Relaxed structures from a DFT study of Sn on Si's site at the C core of the basal 90° Shockley partial in SiC (P63mc)

They can include metastable forms and reference structures, such as a clean host or a free molecule. Learned potentials proposed many of the starting structures, and made any amorphous part.

The defect in the dipole's cell (C448Si447Sn), relaxed in r2SCAN:
896
Lattice="19.5527 -20.1928 -1.5565 17.7566 20.1928 1.5522 0 0 12.3107" pbc="T T T"
Si 8.942 -2.378 -0.154
C 8.881 -5.514 -0.063
C 17.578 -17.965 -0.014
Si 19.369 -17.342 -0.009
C 19.455 -15.45 -0.011
Si 15.939 -14.797 -0.011
Si 21.243 -14.824 -0.011
C 15.971 -12.907 -0.012
C 21.284 -12.921 -0.013
Si 14.206 -12.277 -0.012
Si 19.513 -12.289 -0.012
Si 24.853 -12.308 -0.019
C 14.206 -10.404 -0.013
C 19.523 -10.397 -0.011
C 24.866 -10.397 -0.014
Si 12.43 -9.793 -0.016
Si 17.745 -9.768 -0.011
Si 23.085 -9.755 -0.012
Si 28.433 -9.758 -0.015
C 12.414 -7.918 -0.021
C 17.725 -7.876 -0.01
C 23.078 -7.845 -0.009
C 28.443 -7.829 -0.008
Si 8.879 -7.359 -0.036
Si 14.18 -7.297 -0.007
Si 19.493 -7.243 -0.009
Si 24.86 -7.197 -0.008
Si 30.235 -7.204 -0.016
C 14.148 -5.428 0.003
C 19.442 -5.352 -0.007
C 24.832 -5.285 -0.003
C 30.261 -5.287 -0.021
Si 10.634 -4.901 0.002
Si 5.405 -4.813 -0.022
Si 15.889 -4.755 0
Si 21.206 -4.707 -0.008
Si 32.081 -4.688 -0.012
Si 26.62 -4.617 0.031
C 5.483 -2.926 -0.021
C 15.818 -2.861 0.021
C 21.093 -2.812 -0.01
C 32.162 -2.783 -0.017
Si 14.045 -2.262 0.024
Si 3.783 -2.238 0.008
Si 19.275 -2.199 -0.003
Si 24.644 -2.115 0.012
Si 30.375 -2.107 -0.029
C 13.775 -0.369 0.026
C 19.057 -0.314 -0.002
C 36.009 -0.304 -0.006
C 10.574 -3.091 0.128
C 26.565 -2.683 0.092
C 4.048 -0.345 0.071
Si 5.924 0.244 0.122
Si 11.985 0.281 0.095
Si 27.169 0.537 0.371
Si 9.389 0.223 1.217
C 8.038 -3.029 1.377
Si 25.079 0.535 1.404
C 8.966 2.111 1.422
C 20.23 -17.98 1.533
Si 22.038 -17.361 1.536
C 22.119 -15.465 1.529
C 16.806 -15.434 1.527
Si 18.585 -14.809 1.527
Si 23.919 -14.849 1.522
C 13.326 -12.885 1.527
C 18.625 -12.914 1.527
C 23.954 -12.938 1.522
Si 16.858 -12.284 1.526
Si 22.179 -12.295 1.526
C 11.55 -10.413 1.525
C 16.863 -10.402 1.527
C 22.193 -10.395 1.527
C 27.54 -10.405 1.523
Si 9.773 -9.81 1.523
Si 15.088 -9.783 1.528
Si 20.41 -9.763 1.528
Si 25.761 -9.752 1.525
C 9.766 -7.946 1.51
C 15.07 -7.903 1.529
C 20.395 -7.863 1.529
C 25.763 -7.83 1.53
Si 11.534 -7.334 1.528
Si 16.83 -7.262 1.531
Si 22.17 -7.226 1.53
Si 27.55 -7.186 1.535
C 6.25 -5.459 1.515
C 11.516 -5.478 1.535
C 16.783 -5.377 1.536
C 22.123 -5.331 1.532
C 27.558 -5.267 1.547
Si 8.021 -4.879 1.457
Si 13.247 -4.795 1.529
Si 18.536 -4.728 1.535
Si 23.895 -4.676 1.534
Si 29.385 -4.655 1.533
C 2.883 -2.871 1.54
C 13.173 -2.9 1.541
C 18.431 -2.835 1.542
C 23.78 -2.781 1.536
C 29.455 -2.758 1.533
Si 6.35 -2.357 1.534
Si 21.944 -2.175 1.534
Si 33.116 -2.173 1.527
C 21.694 -0.293 1.531
C 33.359 -0.281 1.5
Si 19.894 0.328 1.541
Si 35.159 0.336 1.524
Si 29.926 0.394 1.524
C 19.725 2.22 1.543
Si 5.18 2.798 1.545
Si 10.752 2.778 1.527
Si 16.155 2.823 1.548
Si 21.469 2.865 1.54
Si 31.857 2.893 1.543
C 5.248 4.699 1.536
C 10.686 4.675 1.537
C 16.068 4.714 1.543
C 21.396 4.749 1.545
C 31.921 4.779 1.543
Si 7.055 5.312 1.51
Si 12.47 5.324 1.542
Si 17.839 5.356 1.543
Si 28.426 5.457 1.548
C 7.078 7.234 1.528
C 12.444 7.233 1.542
C 17.798 7.251 1.543
C 23.118 7.281 1.547
C 28.426 7.321 1.542
Si 10.655 7.859 1.539
Si 16.014 7.873 1.544
Si 21.341 7.886 1.544
Si 26.651 7.914 1.547
C 10.658 9.777 1.543
C 16.007 9.767 1.544
C 21.328 9.764 1.542
C 26.644 9.775 1.537
Si 14.229 10.405 1.544
Si 19.557 10.396 1.543
Si 24.866 10.38 1.539
C 24.863 12.246 1.534
C 14.251 12.311 1.547
C 19.57 12.287 1.544
Si 16.039 12.93 1.546
Si 21.345 12.898 1.541
C 16.094 14.824 1.549
C 21.386 14.78 1.542
Si 17.889 15.45 1.549
Si 11.394 -2.306 1.56
Si 16.635 -2.217 1.554
Si 27.662 -2.092 1.607
C 11.147 -0.408 1.597
C 1.34 -0.317 1.551
C 16.394 -0.331 1.561
Si 3.147 0.303 1.568
Si 14.569 0.285 1.584
C 3.351 2.195 1.551
C 14.384 2.181 1.553
C 30.083 2.288 1.558
C 24.91 2.386 1.552
Si 26.662 2.99 1.602
C 26.665 4.846 1.573
Si 23.146 5.403 1.551
C 18.001 17.346 1.554
Si 16.253 17.995 1.551
C 28.156 -0.239 1.737
C 6.735 -0.522 1.76
C 8.267 -0.525 2.476
Si 8.799 -2.358 2.907
Si 8.883 -7.341 3.043
C 8.878 -5.48 3.018
Si 10.62 -4.832 3.05
Si 24.686 -2.119 3.045
C 24.411 -0.237 3.001
C 30.819 -0.249 3.014
Si 22.555 0.36 3.05
Si 7.939 2.727 2.976
C 7.952 4.649 3.03
C 17.574 -17.965 3.065
Si 19.365 -17.341 3.069
C 19.452 -15.449 3.067
Si 15.95 -14.784 3.067
Si 21.241 -14.822 3.066
C 15.978 -12.9 3.067
C 21.283 -12.921 3.065
Si 14.209 -12.281 3.068
Si 19.512 -12.289 3.066
Si 24.855 -12.31 3.059
C 14.209 -10.41 3.067
C 19.523 -10.398 3.067
C 24.868 -10.398 3.064
Si 12.434 -9.801 3.064
Si 17.745 -9.77 3.067
Si 23.086 -9.756 3.066
Si 28.433 -9.757 3.065
C 12.423 -7.934 3.059
C 17.725 -7.878 3.068
C 23.079 -7.845 3.068
C 28.443 -7.828 3.074
Si 14.178 -7.289 3.063
Si 19.494 -7.244 3.069
Si 24.861 -7.199 3.069
Si 30.235 -7.204 3.076
C 14.139 -5.411 3.065
C 19.442 -5.355 3.072
C 24.835 -5.289 3.069
C 30.263 -5.287 3.084
Si 5.402 -4.819 3.064
Si 15.88 -4.75 3.072
Si 21.205 -4.709 3.071
Si 32.087 -4.696 3.074
Si 26.624 -4.62 3.076
C 5.479 -2.941 3.076
C 10.571 -2.934 3.073
C 15.778 -2.855 3.08
C 21.089 -2.816 3.073
C 32.182 -2.802 3.078
C 26.574 -2.687 3.079
Si 3.773 -2.247 3.082
Si 13.986 -2.25 3.087
Si 19.275 -2.199 3.078
Si 30.413 -2.111 3.07
C 13.699 -0.366 3.141
C 3.966 -0.349 3.11
C 19.048 -0.315 3.074
C 35.998 -0.302 3.074
Si 5.759 0.243 3.147
Si 0.5 0.321 3.093
Si 17.248 0.313 3.088
Si 32.562 0.36 3.052
C 6.066 2.134 3.069
C 11.662 2.128 3.093
C 17.071 2.206 3.084
C 22.354 2.246 3.082
C 32.71 2.255 3.076
C 27.526 2.376 3.148
Si 13.454 2.786 3.093
Si 18.826 2.844 3.08
Si 24.071 2.929 3.101
Si 34.485 2.87 3.076
Si 29.276 2.998 3.093
C 13.377 4.685 3.082
C 18.741 4.731 3.082
C 24.03 4.8 3.101
C 29.3 4.85 3.082
Si 9.756 5.289 3.069
Si 15.158 5.338 3.083
Si 20.501 5.374 3.083
Si 25.782 5.444 3.107
Si 31.07 5.434 3.081
C 9.757 7.215 3.078
C 15.122 7.241 3.082
C 20.463 7.262 3.083
C 25.769 7.31 3.09
Si 7.977 7.868 3.071
Si 13.334 7.864 3.083
Si 18.683 7.878 3.082
Si 23.993 7.902 3.085
Si 29.31 7.916 3.081
C 13.332 9.77 3.084
C 18.671 9.765 3.082
C 23.982 9.768 3.079
Si 11.553 10.422 3.082
Si 16.898 10.4 3.083
Si 22.21 10.389 3.08
C 11.569 12.346 3.085
C 16.918 12.298 3.084
C 22.214 12.269 3.08
Si 18.698 12.918 3.084
Si 23.988 12.866 3.073
Si 13.366 12.953 3.084
C 18.751 14.808 3.086
C 13.411 14.852 3.085
Si 20.535 15.427 3.083
Si 15.22 15.468 3.087
C 15.326 17.366 3.088
Si 18.906 17.979 3.093
Si 11.818 0.228 3.192
Si 27.875 0.564 3.443
Si 8.331 0.215 4.296
C 8.045 -3.007 4.491
Si 29.969 0.54 4.472
C 8.792 2.085 4.506
C 20.229 -17.978 4.607
Si 22.035 -17.358 4.61
C 22.118 -15.463 4.604
C 16.804 -15.436 4.606
Si 18.584 -14.811 4.607
Si 23.918 -14.847 4.597
C 13.323 -12.893 4.606
C 18.624 -12.915 4.606
C 23.954 -12.937 4.598
Si 16.858 -12.284 4.606
Si 22.179 -12.295 4.603
C 11.55 -10.415 4.602
C 16.862 -10.401 4.606
C 22.193 -10.395 4.605
C 27.539 -10.406 4.6
Si 9.774 -9.811 4.597
Si 15.087 -9.779 4.604
Si 20.412 -9.763 4.605
Si 25.761 -9.752 4.603
C 9.767 -7.948 4.582
C 15.067 -7.895 4.603
C 20.398 -7.862 4.607
C 25.762 -7.829 4.608
Si 11.532 -7.329 4.586
Si 16.829 -7.26 4.606
Si 22.174 -7.224 4.607
Si 27.545 -7.177 4.613
C 6.253 -5.463 4.595
C 11.511 -5.465 4.578
C 16.778 -5.374 4.609
C 22.131 -5.326 4.609
C 27.536 -5.243 4.626
Si 8.017 -4.869 4.553
Si 13.252 -4.801 4.602
Si 18.532 -4.728 4.61
Si 23.908 -4.668 4.607
Si 29.34 -4.603 4.609
C 2.878 -2.866 4.619
C 13.184 -2.919 4.613
C 18.419 -2.835 4.614
C 23.816 -2.766 4.599
C 29.338 -2.63 4.605
Si 11.415 -2.361 4.62
Si 6.364 -2.299 4.607
Si 16.618 -2.218 4.617
Si 21.958 -2.172 4.603
Si 33.126 -2.174 4.609
C 1.354 -0.317 4.64
C 16.406 -0.331 4.625
C 21.695 -0.293 4.58
C 33.359 -0.282 4.606
Si 14.595 0.287 4.643
Si 19.894 0.329 4.603
Si 35.157 0.337 4.617
Si 25.119 0.387 4.6
C 3.365 2.19 4.634
C 14.398 2.181 4.626
C 19.721 2.221 4.618
C 24.957 2.284 4.633
C 30.14 2.39 4.621
Si 10.681 2.69 4.603
Si 5.199 2.785 4.628
Si 16.162 2.826 4.623
Si 21.463 2.865 4.618
Si 31.891 2.935 4.617
C 10.653 4.625 4.613
C 5.254 4.69 4.616
C 16.072 4.715 4.621
C 21.393 4.751 4.621
C 26.662 4.832 4.649
C 31.941 4.807 4.618
Si 7.061 5.299 4.59
Si 12.452 5.299 4.618
Si 17.841 5.357 4.621
Si 23.14 5.416 4.627
Si 28.425 5.446 4.631
C 7.08 7.226 4.606
C 12.435 7.219 4.619
C 17.799 7.252 4.621
C 23.114 7.29 4.624
C 28.426 7.314 4.622
Si 10.652 7.86 4.616
Si 16.014 7.872 4.621
Si 21.339 7.89 4.622
Si 26.651 7.912 4.626
C 10.658 9.777 4.62
C 16.007 9.767 4.621
C 21.326 9.766 4.62
C 26.643 9.772 4.615
Si 14.23 10.407 4.621
Si 19.556 10.396 4.621
Si 24.868 10.383 4.616
C 14.25 12.313 4.623
C 19.569 12.286 4.622
C 24.867 12.254 4.611
Si 16.039 12.931 4.623
Si 21.344 12.897 4.619
C 16.093 14.825 4.625
C 21.383 14.777 4.621
Si 17.888 15.451 4.625
C 17.998 17.349 4.631
Si 16.249 17.995 4.629
Si 27.381 -2.064 4.674
C 6.585 -0.402 4.689
Si 3.173 0.299 4.666
Si 26.668 2.972 4.676
C 11.023 -0.53 4.839
C 26.894 -0.233 4.799
C 9.478 -0.554 5.511
Si 8.966 -2.389 5.96
C 17.578 -17.966 6.141
Si 19.369 -17.342 6.146
C 19.455 -15.45 6.145
Si 15.939 -14.797 6.144
Si 21.243 -14.824 6.144
C 15.971 -12.908 6.144
C 21.285 -12.921 6.143
Si 14.207 -12.279 6.143
Si 19.513 -12.289 6.144
Si 24.853 -12.308 6.136
C 14.207 -10.408 6.141
C 19.523 -10.398 6.144
C 24.867 -10.397 6.142
Si 12.432 -9.797 6.139
Si 17.745 -9.769 6.144
Si 23.085 -9.755 6.144
Si 28.433 -9.758 6.14
C 12.417 -7.926 6.131
C 17.726 -7.877 6.143
C 23.079 -7.845 6.146
C 28.443 -7.829 6.147
Si 8.883 -7.356 6.118
Si 14.176 -7.288 6.14
Si 19.495 -7.243 6.145
Si 24.86 -7.197 6.147
Si 30.235 -7.204 6.139
C 8.888 -5.506 6.088
C 14.136 -5.41 6.144
C 19.444 -5.353 6.146
C 30.261 -5.287 6.135
Si 10.645 -4.892 6.127
Si 5.4 -4.814 6.131
Si 15.881 -4.752 6.147
Si 21.208 -4.707 6.146
Si 32.081 -4.688 6.144
C 10.648 -3.06 6.115
C 5.47 -2.927 6.128
C 21.095 -2.811 6.143
C 32.162 -2.783 6.139
Si 19.278 -2.198 6.147
Si 30.375 -2.107 6.127
C 24.234 -0.261 6.104
C 36.008 -0.304 6.149
C 30.641 -0.216 6.079
Si 22.49 0.351 6.13
Si 32.495 0.371 6.124
C 11.688 2.127 6.144
Si 7.95 2.726 6.092
C 7.956 4.649 6.127
Si 9.757 5.29 6.145
Si 7.977 7.867 6.147
C 24.832 -5.286 6.153
Si 26.621 -4.617 6.187
C 15.781 -2.859 6.155
C 26.566 -2.683 6.247
Si 13.994 -2.257 6.158
Si 3.775 -2.237 6.161
Si 24.646 -2.115 6.168
C 13.783 -0.367 6.185
C 4.045 -0.345 6.225
C 19.058 -0.313 6.153
Si 11.988 0.235 6.228
Si 0.495 0.323 6.167
Si 17.242 0.313 6.166
C 6.095 2.142 6.184
C 17.069 2.205 6.163
C 22.345 2.246 6.152
C 32.698 2.256 6.155
C 27.514 2.353 6.227
Si 13.465 2.798 6.155
Si 18.826 2.841 6.16
Si 24.065 2.933 6.155
Si 29.268 2.946 6.175
Si 34.48 2.867 6.158
C 13.382 4.691 6.157
C 18.741 4.729 6.16
C 24.027 4.802 6.159
C 29.293 4.818 6.168
Si 15.16 5.34 6.158
Si 20.501 5.372 6.161
Si 25.782 5.441 6.181
Si 31.063 5.422 6.159
C 9.758 7.217 6.153
C 15.124 7.242 6.159
C 20.463 7.261 6.161
C 25.769 7.308 6.166
Si 13.334 7.863 6.157
Si 18.683 7.878 6.16
Si 23.993 7.902 6.162
Si 29.31 7.916 6.159
C 13.334 9.768 6.159
C 18.671 9.765 6.16
C 23.983 9.769 6.156
Si 11.556 10.417 6.159
Si 16.898 10.4 6.16
Si 22.21 10.389 6.158
C 11.574 12.334 6.163
C 16.917 12.298 6.162
C 22.215 12.268 6.157
Si 13.369 12.95 6.164
Si 18.697 12.918 6.161
Si 23.99 12.864 6.151
C 13.417 14.849 6.167
C 18.749 14.808 6.163
Si 20.533 15.429 6.162
Si 15.223 15.467 6.166
C 15.332 17.364 6.169
Si 18.904 17.98 6.173
Si 5.922 0.245 6.277
Si 27.169 0.537 6.527
Si 9.398 0.206 7.355
C 8.033 -3.033 7.49
Si 8.018 -4.881 7.604
Si 11.391 -2.315 7.63
Si 25.079 0.534 7.56
C 8.967 2.1 7.57
C 20.23 -17.98 7.688
Si 22.038 -17.362 7.692
C 22.119 -15.466 7.685
C 16.806 -15.434 7.682
Si 18.585 -14.809 7.682
Si 23.919 -14.85 7.678
C 13.326 -12.885 7.683
C 18.624 -12.914 7.682
C 23.954 -12.938 7.677
Si 16.858 -12.284 7.682
Si 22.179 -12.295 7.681
C 11.55 -10.413 7.68
C 16.863 -10.402 7.681
C 22.193 -10.395 7.682
C 27.54 -10.405 7.679
Si 9.772 -9.811 7.677
Si 15.087 -9.783 7.679
Si 20.411 -9.763 7.683
Si 25.761 -9.753 7.681
C 9.765 -7.948 7.664
C 15.07 -7.903 7.675
C 20.395 -7.863 7.685
C 25.763 -7.831 7.685
Si 11.534 -7.337 7.673
Si 16.83 -7.262 7.681
Si 22.17 -7.226 7.685
Si 27.55 -7.186 7.69
C 6.248 -5.461 7.667
C 11.515 -5.482 7.669
C 16.783 -5.377 7.682
C 22.123 -5.331 7.687
C 27.558 -5.267 7.702
Si 13.246 -4.798 7.683
Si 18.536 -4.728 7.684
Si 23.895 -4.676 7.689
Si 29.385 -4.655 7.688
C 2.882 -2.872 7.696
C 13.171 -2.902 7.699
C 18.431 -2.834 7.683
C 23.78 -2.781 7.691
C 29.455 -2.758 7.689
Si 6.347 -2.357 7.668
Si 16.635 -2.216 7.685
Si 21.944 -2.175 7.688
Si 33.116 -2.173 7.682
C 11.149 -0.417 7.75
C 1.339 -0.317 7.705
C 16.393 -0.331 7.713
C 21.694 -0.293 7.686
C 33.359 -0.281 7.656
Si 3.145 0.303 7.721
Si 14.567 0.285 7.742
Si 19.894 0.328 7.696
Si 35.159 0.336 7.679
Si 29.926 0.394 7.679
C 3.351 2.195 7.706
C 14.383 2.18 7.707
C 19.725 2.22 7.698
C 30.082 2.288 7.713
C 24.91 2.386 7.707
Si 5.179 2.799 7.7
Si 10.75 2.772 7.668
Si 16.155 2.822 7.702
Si 21.469 2.865 7.696
Si 31.857 2.893 7.699
C 5.248 4.699 7.691
C 10.685 4.671 7.685
C 16.068 4.714 7.699
C 21.396 4.749 7.701
C 26.664 4.846 7.729
C 31.921 4.778 7.698
Si 7.055 5.312 7.665
Si 12.469 5.322 7.696
Si 17.838 5.356 7.698
Si 23.146 5.403 7.706
Si 28.426 5.456 7.703
C 7.077 7.234 7.683
C 12.444 7.232 7.697
C 17.798 7.251 7.699
C 23.118 7.281 7.702
C 28.426 7.32 7.697
Si 10.654 7.859 7.694
Si 16.013 7.872 7.699
Si 21.341 7.886 7.699
Si 26.65 7.913 7.702
C 10.658 9.776 7.698
C 16.007 9.766 7.699
C 21.328 9.764 7.697
C 26.643 9.774 7.692
Si 14.229 10.404 7.699
Si 19.557 10.395 7.698
Si 24.867 10.381 7.694
C 24.865 12.249 7.689
C 14.251 12.31 7.702
C 19.569 12.286 7.699
Si 16.039 12.93 7.702
Si 21.344 12.897 7.696
C 16.094 14.824 7.704
C 21.383 14.779 7.696
Si 17.888 15.45 7.704
C 18 17.346 7.71
Si 16.252 17.995 7.707
Si 27.662 -2.092 7.763
Si 26.662 2.99 7.757
C 6.73 -0.522 7.909
C 28.156 -0.239 7.893
C 8.264 -0.529 8.621
C 10.488 -3.003 9.043
Si 8.767 -2.368 9.025
Si 7.94 2.726 9.128
C 17.574 -17.965 9.221
Si 19.365 -17.341 9.224
C 19.452 -15.449 9.222
Si 15.949 -14.783 9.222
Si 21.241 -14.823 9.222
C 15.978 -12.899 9.222
C 21.283 -12.921 9.22
Si 14.209 -12.28 9.223
Si 19.512 -12.289 9.221
Si 24.855 -12.31 9.214
C 14.208 -10.407 9.22
C 19.522 -10.397 9.222
C 24.868 -10.398 9.22
Si 12.433 -9.797 9.219
Si 17.744 -9.77 9.222
Si 23.086 -9.756 9.221
Si 28.433 -9.757 9.22
C 12.421 -7.928 9.213
C 17.724 -7.877 9.222
C 23.079 -7.845 9.223
C 28.443 -7.828 9.23
Si 8.876 -7.35 9.198
Si 14.182 -7.298 9.211
Si 19.492 -7.243 9.223
Si 24.86 -7.199 9.224
Si 30.235 -7.204 9.231
C 8.865 -5.495 9.169
C 14.15 -5.429 9.206
C 19.44 -5.354 9.225
C 24.834 -5.289 9.225
C 30.263 -5.287 9.24
Si 10.603 -4.861 9.171
Si 5.405 -4.82 9.218
Si 15.889 -4.753 9.219
Si 21.204 -4.709 9.225
Si 32.087 -4.696 9.23
Si 26.623 -4.62 9.231
C 5.49 -2.942 9.225
C 15.816 -2.857 9.213
C 21.087 -2.817 9.226
C 32.182 -2.802 9.234
C 26.573 -2.688 9.234
Si 14.038 -2.256 9.223
Si 3.778 -2.248 9.235
Si 19.272 -2.2 9.228
Si 24.685 -2.119 9.2
Si 30.413 -2.111 9.225
C 19.047 -0.316 9.229
C 35.998 -0.302 9.23
C 24.41 -0.237 9.157
C 30.819 -0.249 9.17
Si 0.5 0.321 9.248
Si 17.247 0.31 9.242
Si 22.554 0.36 9.205
Si 32.562 0.36 9.207
C 6.066 2.133 9.222
C 11.666 2.153 9.232
C 17.07 2.204 9.239
C 22.354 2.246 9.237
C 32.71 2.255 9.232
Si 13.457 2.796 9.244
Si 18.825 2.843 9.235
Si 34.485 2.87 9.232
Si 29.276 2.998 9.248
C 7.953 4.648 9.182
C 13.38 4.691 9.237
C 18.741 4.73 9.237
C 29.3 4.85 9.238
Si 9.758 5.286 9.222
Si 15.159 5.341 9.239
Si 20.5 5.373 9.238
Si 31.07 5.434 9.237
C 9.758 7.214 9.232
C 15.123 7.243 9.238
C 20.463 7.262 9.238
C 25.769 7.31 9.246
Si 7.978 7.867 9.226
Si 13.334 7.865 9.238
Si 18.683 7.878 9.237
Si 23.993 7.902 9.24
Si 29.311 7.916 9.237
C 13.332 9.77 9.239
C 18.671 9.765 9.237
C 23.982 9.768 9.234
Si 11.553 10.422 9.237
Si 16.898 10.4 9.238
Si 22.21 10.388 9.235
C 11.569 12.346 9.241
C 16.917 12.298 9.24
C 22.213 12.268 9.234
Si 18.698 12.918 9.239
Si 23.986 12.864 9.227
Si 13.366 12.953 9.24
C 18.75 14.807 9.241
C 13.411 14.852 9.241
Si 20.535 15.427 9.239
Si 15.22 15.468 9.242
C 15.326 17.366 9.244
Si 18.906 17.979 9.25
C 13.69 -0.369 9.302
C 3.963 -0.35 9.263
Si 5.754 0.242 9.297
Si 11.798 0.269 9.336
C 27.526 2.376 9.304
Si 24.07 2.929 9.257
C 24.03 4.8 9.256
Si 25.782 5.444 9.262
Si 27.875 0.564 9.599
Si 8.315 0.224 10.45
Si 29.969 0.54 10.628
C 9.767 -7.944 10.737
Si 11.531 -7.315 10.743
C 11.513 -5.434 10.734
Si 8.021 -4.87 10.71
C 8.062 -3.002 10.65
Sn 11.459 -2.33 10.742
C 21.694 -0.294 10.736
C 8.792 2.092 10.659
Si 7.063 5.298 10.745
C 20.229 -17.978 10.762
Si 22.036 -17.359 10.766
C 22.119 -15.464 10.759
C 16.804 -15.435 10.761
Si 18.584 -14.811 10.762
Si 23.919 -14.848 10.753
C 13.323 -12.891 10.762
C 18.624 -12.915 10.761
C 23.954 -12.937 10.753
Si 16.858 -12.284 10.762
Si 22.179 -12.295 10.758
C 11.55 -10.413 10.757
C 16.862 -10.401 10.762
C 22.192 -10.394 10.76
C 27.539 -10.407 10.756
Si 9.775 -9.809 10.753
Si 15.087 -9.78 10.759
Si 20.411 -9.762 10.761
Si 25.761 -9.752 10.759
C 15.067 -7.898 10.758
C 20.396 -7.861 10.762
C 25.762 -7.829 10.763
Si 16.828 -7.26 10.761
Si 22.172 -7.223 10.762
Si 27.545 -7.177 10.769
C 6.255 -5.462 10.751
C 16.779 -5.374 10.764
C 22.129 -5.326 10.764
C 27.536 -5.243 10.781
Si 13.296 -4.838 10.758
Si 18.534 -4.728 10.765
Si 23.906 -4.668 10.762
Si 29.339 -4.603 10.765
C 13.401 -2.992 10.772
C 2.885 -2.866 10.775
C 18.425 -2.835 10.769
C 23.813 -2.766 10.755
C 29.337 -2.63 10.761
Si 6.371 -2.299 10.762
Si 16.627 -2.221 10.773
Si 21.955 -2.173 10.759
Si 33.126 -2.174 10.764
Si 27.381 -2.064 10.829
C 6.576 -0.402 10.838
C 1.355 -0.317 10.796
C 16.404 -0.334 10.78
C 33.359 -0.282 10.762
Si 3.174 0.298 10.822
Si 14.592 0.288 10.798
Si 19.892 0.327 10.758
Si 35.157 0.337 10.772
Si 25.119 0.387 10.756
C 3.366 2.189 10.79
C 14.395 2.185 10.781
C 19.72 2.219 10.773
C 24.957 2.284 10.788
C 30.141 2.39 10.777
Si 10.684 2.695 10.759
Si 5.2 2.784 10.783
Si 16.161 2.826 10.778
Si 21.462 2.864 10.773
Si 31.891 2.936 10.773
Si 26.668 2.972 10.831
C 10.655 4.629 10.768
C 5.255 4.689 10.771
C 16.073 4.716 10.776
C 21.393 4.75 10.777
C 26.662 4.833 10.804
C 31.941 4.807 10.774
Si 12.453 5.304 10.773
Si 17.841 5.357 10.776
Si 23.14 5.415 10.782
Si 28.425 5.446 10.786
C 7.08 7.226 10.761
C 12.436 7.222 10.774
C 17.8 7.252 10.776
C 23.114 7.289 10.779
C 28.426 7.314 10.778
Si 10.653 7.86 10.771
Si 16.015 7.874 10.776
Si 21.339 7.889 10.777
Si 26.651 7.913 10.781
C 10.658 9.777 10.775
C 16.007 9.768 10.776
C 21.326 9.766 10.775
C 26.643 9.773 10.771
Si 14.23 10.407 10.777
Si 19.556 10.396 10.776
Si 24.866 10.38 10.772
C 24.862 12.249 10.766
C 14.251 12.314 10.778
C 19.569 12.286 10.777
Si 16.04 12.931 10.778
Si 21.344 12.897 10.774
C 16.094 14.825 10.78
C 21.385 14.778 10.775
Si 17.889 15.451 10.781
C 18 17.349 10.787
Si 16.25 17.995 10.785
C 10.945 -0.324 11.008
C 26.893 -0.232 10.954
C 9.441 -0.51 11.697
C 30.641 -0.216 12.234
Si 7.951 2.73 12.249
C 24.234 -0.261 12.259
Si 0.496 0.323 12.322
Si 17.241 0.31 12.322
Si 22.49 0.35 12.285
Si 32.495 0.371 12.28
C 6.097 2.142 12.34
C 11.697 2.164 12.319
C 17.068 2.203 12.319
C 22.345 2.245 12.308
C 32.698 2.256 12.31
Si 13.471 2.813 12.315
Si 18.825 2.84 12.315
Si 24.065 2.933 12.31
Si 29.268 2.946 12.331
Si 34.48 2.867 12.313
C 7.957 4.651 12.283
C 13.387 4.702 12.313
C 18.741 4.729 12.316
C 24.027 4.802 12.314
C 29.293 4.819 12.324
Si 9.758 5.291 12.302
Si 15.163 5.346 12.313
Si 20.501 5.372 12.316
Si 25.782 5.441 12.336
Si 31.063 5.423 12.315
C 9.759 7.217 12.309
C 15.126 7.246 12.314
C 20.463 7.261 12.316
C 25.769 7.308 12.322
Si 7.978 7.867 12.303
Si 13.335 7.864 12.312
Si 18.683 7.878 12.316
Si 23.993 7.901 12.318
Si 29.31 7.918 12.314
C 13.334 9.769 12.314
C 18.671 9.765 12.315
C 23.982 9.767 12.312
Si 11.556 10.418 12.315
Si 16.898 10.4 12.316
Si 22.21 10.389 12.313
C 11.574 12.334 12.319
C 16.917 12.299 12.317
C 22.215 12.269 12.312
Si 13.369 12.95 12.32
Si 18.698 12.919 12.316
Si 23.989 12.864 12.307
C 13.417 14.849 12.323
C 18.751 14.809 12.319
Si 20.536 15.429 12.317
Si 15.224 15.467 12.321
C 15.333 17.364 12.324
Si 18.908 17.98 12.329
C 27.514 2.353 12.382
